Relaxed crystal structures

RbPdH (Cmcm), relaxed in r2SCAN:
{"group": "Cmcm", "cell": {"a": 5.763, "b": 9.218, "c": 5.48}, "sites": [["Pd", "4a", 0, 0, 0], ["H", "4c", 0, 0.115, 0.25], ["Rb", "4c", 0, 0.6707, 0.25]]}

RbPtH (Cmcm), relaxed in r2SCAN:
{"group": "Cmcm", "cell": {"a": 5.795, "b": 9.207, "c": 5.387}, "sites": [["Pt", "4a", 0, 0, 0], ["H", "4c", 0, 0.1162, 0.25], ["Rb", "4c", 0, 0.6644, 0.25]]}

RbInH2 (I4/m), relaxed in r2SCAN:
{"group": "I4/m", "cell": {"a": 12.362, "c": 6.066}, "sites": [["In", "8h", 0.1535, 0.0564, 0], ["H", "16i", 0.2425, 0.0932, 0.2294], ["Rb", "8h", 0.1104, 0.252, 0.5]]}
